Relaxed surfaces of Hf3As4Ge2 (Pnma)

Miller indices refer to the conventional cell with roughly a = 6.8 Å, b = 11.1 Å, c = 9.0 Å. A slab's termination, or an adsorbate's site, needn't be the most stable one. Unless it was free, the lattice is the bulk crystal's, which may come from another functional.

A (101) slab with H added as an adsorbate (As32Ge16HHf24), relaxed in r2SCAN with the first 45 atoms held:
73
Lattice="10.9076 0 0 0 11.3452 0 0 0 25.3069" pbc="T T F"
As 8.181 3.944 6.276
As 0.903 3.952 6.295
As 4.551 3.952 6.295
Hf 2.727 2.117 6.663
Hf 6.362 2.102 6.662
Hf 10 2.102 6.662
As 6.353 10.588 7.314
As 10.008 10.588 7.314
As 2.727 10.706 7.283
Ge 0.892 7.398 7.582
Ge 4.562 7.398 7.582
As 8.181 7.323 7.667
Hf 2.727 5.093 8.096
Hf 6.365 5.123 8.054
Hf 9.996 5.123 8.054
Ge 0.888 0.839 8.306
Ge 4.565 0.839 8.306
As 8.181 0.92 8.343
As 2.727 2.537 9.221
Ge 6.348 2.605 9.272
Ge 10.014 2.605 9.272
As 2.727 7.532 9.301
Hf 8.181 9.705 9.32
Ge 6.351 7.541 9.422
Ge 10.011 7.541 9.422
Hf 0.907 9.68 9.355
Hf 4.547 9.68 9.355
As 8.181 4.404 10.056
As 0.871 4.516 10.072
As 4.583 4.516 10.072
Hf 8.181 1.518 11.119
Hf 0.915 1.557 11.075
Hf 4.539 1.557 11.075
As 6.339 10.818 11.125
As 10.023 10.818 11.125
As 2.727 10.828 11.158
As 8.181 7.916 11.648
Hf 6.369 5.842 11.732
Hf 9.992 5.842 11.732
Hf 2.727 5.881 11.688
As 0.885 7.926 11.682
As 4.569 7.926 11.682
As 6.324 2.883 12.735
As 10.037 2.883 12.735
As 2.727 2.995 12.751
Hf 6.361 9.051 13.445
Hf 10.001 9.051 13.446
Ge 0.885 11.19 13.371
Ge 4.569 11.19 13.371
Hf 2.726 9.05 13.455
As 8.181 11.208 13.522
Ge 0.894 4.784 13.562
Ge 4.56 4.785 13.562
As 8.18 4.856 13.609
As 2.726 6.481 14.413
Ge 6.31 6.548 14.538
Ge 10.051 6.548 14.536
Hf 0.905 2.25 14.744
Hf 4.548 2.25 14.744
Hf 8.18 2.321 14.742
As 2.726 0.047 15.108
Ge 6.337 11.325 15.23
Ge 10.024 11.326 15.23
As 8.181 8.007 15.528
As 0.919 8.176 15.452
As 4.533 8.177 15.452
Hf 1.085 5.328 16.228
Hf 4.368 5.33 16.228
Hf 8.181 5.265 16.183
As 2.727 3.295 16.441
As 6.317 3.484 16.519
As 10.044 3.483 16.518
H 2.729 6.008 17.235
